Relaxed structures from a DFT study of Y on Ga's site in InGaAs2 (P-4m2); In and Ga in alternate (001) planes (the real alloy is mostly random)

They can include metastable forms, forms that only their symmetry keeps from distorting, and reference structures, such as a clean host or a free molecule. Many lattices were held, and may come from another functional. Learned potentials proposed many of the starting structures, and made any amorphous part.

A supercell with the defect (108 As, 53 Ga, 54 In and 1 Y atoms), relaxed in r2SCAN:
216
Lattice="12.459 -12.459 0 12.459 12.459 0 0 0 17.7673" pbc="T T T"
In 12.456 -4.146 -0.002
As 12.215 -10.376 1.488
As 4.394 2.082 1.487
As 8.304 -6.225 1.608
As 12.461 -6.217 1.612
As 16.611 -6.216 1.612
As 4.15 -2.084 1.612
As 8.308 -2.076 1.609
As 12.458 -2.066 1.605
As 16.612 -2.066 1.605
As 20.762 -2.076 1.608
As 8.39 2.08 1.597
As 12.481 2.078 1.6
As 16.588 2.079 1.599
As 20.679 2.08 1.597
As 8.309 6.234 1.608
As 12.459 6.223 1.604
As 16.613 6.223 1.604
As 12.461 10.374 1.612
Ga 6.344 2.074 2.945
Ga 22.724 2.074 2.946
Ga 10.38 -6.23 2.961
Ga 14.536 -6.12 2.978
Ga 6.232 -2.083 2.961
Ga 10.386 -2.076 2.961
Ga 18.685 -2.076 2.962
Ga 14.535 -2.032 2.957
Y 2.074 2.061 2.955
Ga 10.431 2.073 2.965
Ga 14.535 2.072 2.961
Ga 18.638 2.073 2.965
Ga 6.233 6.229 2.961
Ga 10.387 6.223 2.961
Ga 14.536 6.176 2.956
Ga 18.685 6.223 2.961
Ga 14.535 10.262 2.978
Ga 10.379 10.376 2.961
As 10.372 -8.31 4.313
As 6.232 -4.158 4.315
As 10.38 -4.154 4.315
As 18.691 -4.153 4.315
As 14.536 -4.073 4.326
As 6.239 0 4.311
As 10.39 -0.003 4.32
As 14.535 0.019 4.323
As 18.68 -0.002 4.32
As 22.829 0 4.312
As 14.535 4.126 4.322
As 6.24 4.15 4.312
As 10.391 4.151 4.319
As 18.68 4.151 4.319
As 14.536 8.217 4.325
As 10.38 8.301 4.315
As 14.536 -8.078 4.426
As 2.074 -0.247 4.439
In 8.301 -8.3 5.925
In 8.306 -4.151 5.927
In 12.454 -4.141 5.926
In 16.617 -4.142 5.926
In 8.31 -0.001 5.925
In 12.46 0.002 5.93
In 16.61 0.002 5.93
In 20.759 -0.001 5.926
In 8.312 4.159 5.925
In 12.46 4.155 5.93
In 16.611 4.154 5.93
In 8.306 8.307 5.927
In 12.454 8.298 5.925
In 16.617 8.298 5.926
In 12.427 -8.262 5.958
In 16.644 -8.262 5.958
In 4.187 -0.041 5.961
In 12.423 12.419 5.962
As 12.46 -10.38 7.518
As 8.303 -6.226 7.536
As 8.309 -2.076 7.536
As 12.459 -2.07 7.538
As 16.611 -2.071 7.538
As 20.762 -2.076 7.536
As 4.151 2.078 7.517
As 8.307 2.079 7.53
As 12.459 2.078 7.535
As 16.612 2.078 7.535
As 20.763 2.079 7.531
As 8.31 6.233 7.536
As 12.459 6.228 7.538
As 16.612 6.228 7.538
As 12.441 -6.199 7.561
As 16.631 -6.199 7.561
As 4.173 -2.105 7.562
As 12.439 10.354 7.562
Ga 10.384 -10.385 8.879
Ga 10.37 -6.219 8.902
Ga 14.536 -6.229 8.891
Ga 6.243 -2.094 8.902
Ga 10.384 -2.076 8.888
Ga 14.535 -2.078 8.888
Ga 18.687 -2.076 8.888
Ga 2.076 2.072 8.878
Ga 6.228 2.073 8.879
Ga 10.382 2.073 8.884
Ga 14.535 2.073 8.886
Ga 18.688 2.073 8.884
Ga 6.242 6.24 8.902
Ga 10.385 6.222 8.888
Ga 14.536 6.224 8.888
Ga 18.687 6.222 8.888
Ga 10.369 10.365 8.903
Ga 14.536 10.375 8.891
As 10.383 -8.308 10.236
As 14.536 -8.311 10.235
As 6.231 -4.165 10.249
As 14.536 -4.152 10.242
As 10.381 -4.145 10.249
As 18.691 -4.146 10.249
As 2.076 -0.001 10.235
As 6.229 -0.003 10.236
As 10.384 0 10.238
As 14.535 -0.002 10.239
As 18.686 0 10.238
As 22.841 -0.003 10.236
As 10.384 4.147 10.238
As 14.535 4.149 10.239
As 18.687 4.147 10.238
As 6.229 4.15 10.236
As 10.382 8.294 10.249
As 14.536 8.299 10.242
In 8.306 -8.307 11.841
In 12.459 -8.304 11.845
In 4.151 -4.152 11.849
In 8.306 -4.152 11.844
In 12.461 -4.151 11.849
In 16.611 -4.151 11.849
In -0.001 0.001 11.845
In 4.154 0.001 11.845
In 8.306 0.003 11.841
In 12.459 0.002 11.845
In 16.611 0.002 11.845
In 20.764 0.003 11.841
In 4.154 4.155 11.845
In 8.306 4.152 11.841
In 12.46 4.154 11.845
In 16.611 4.154 11.845
In 8.307 8.306 11.844
In 12.462 8.307 11.849
As 8.296 -6.227 13.442
As 8.316 -2.078 13.441
As 20.755 -2.078 13.441
As 8.309 2.078 13.449
As 20.761 2.078 13.448
As 8.317 6.232 13.442
As 12.46 -10.381 13.455
As 12.459 -6.228 13.454
As 16.612 -6.229 13.455
As 4.153 -2.074 13.454
As 12.461 -2.074 13.453
As 16.609 -2.074 13.453
As 4.151 2.078 13.455
As 12.46 2.078 13.452
As 16.61 2.078 13.452
As 12.462 6.23 13.453
As 16.609 6.23 13.453
As 12.459 10.384 13.455
Ga 10.369 -6.219 14.786
Ga 14.536 -6.234 14.81
Ga 2.077 -2.078 14.811
Ga 6.244 -2.094 14.786
Ga 10.386 -2.079 14.802
Ga 14.535 -2.081 14.805
Ga 18.685 -2.079 14.801
Ga 2.076 2.073 14.811
Ga 6.233 2.072 14.799
Ga 10.384 2.073 14.802
Ga 14.535 2.072 14.804
Ga 18.686 2.073 14.801
Ga 22.837 2.073 14.798
Ga 6.244 6.239 14.786
Ga 10.387 6.224 14.802
Ga 14.536 6.226 14.805
Ga 18.685 6.224 14.802
Ga 10.368 10.365 14.786
As 10.352 -8.289 16.128
As 6.259 -0.024 16.128
As 22.811 -0.024 16.128
As 6.259 4.17 16.129
As 14.536 -8.311 16.172
As 6.231 -4.159 16.155
As 10.382 -4.152 16.154
As 14.536 -4.155 16.161
As 18.69 -4.152 16.154
As 2.076 0 16.173
As 10.385 -0.002 16.153
As 14.535 -0.003 16.155
As 18.685 -0.002 16.153
As 10.386 4.15 16.153
As 14.535 4.151 16.155
As 18.685 4.15 16.153
As 10.381 8.299 16.155
As 14.536 8.302 16.16
In 12.417 -8.269 17.728
In 4.195 -0.031 17.729
In 24.874 -0.03 17.73
In 4.195 4.191 17.729
In 8.296 -8.298 17.764
In 4.156 -4.155 17.765
In 8.306 -4.151 17.763
In 16.616 -4.145 17.765
In 8.315 -0.003 17.764
In 12.459 0.002 17.76
In 16.612 0.002 17.759
In 20.755 -0.002 17.764
In 8.316 4.161 17.764
In 12.459 4.154 17.759
In 16.612 4.154 17.759
In 8.306 8.309 17.763
In 12.456 8.304 17.765
